Relaxed crystal structures

Zr3ZnO (Cmcm), relaxed in r2SCAN+rVV10:
{"group": "Cmcm", "cell": {"a": 3.394, "b": 11.218, "c": 8.822}, "sites": [["Zr", "4c", 0, 0.0524, 0.25], ["Zr", "8f", 0, 0.3695, 0.0462], ["Zn", "4c", 0, 0.7483, 0.25], ["O", "4a", 0, 0, 0]]}
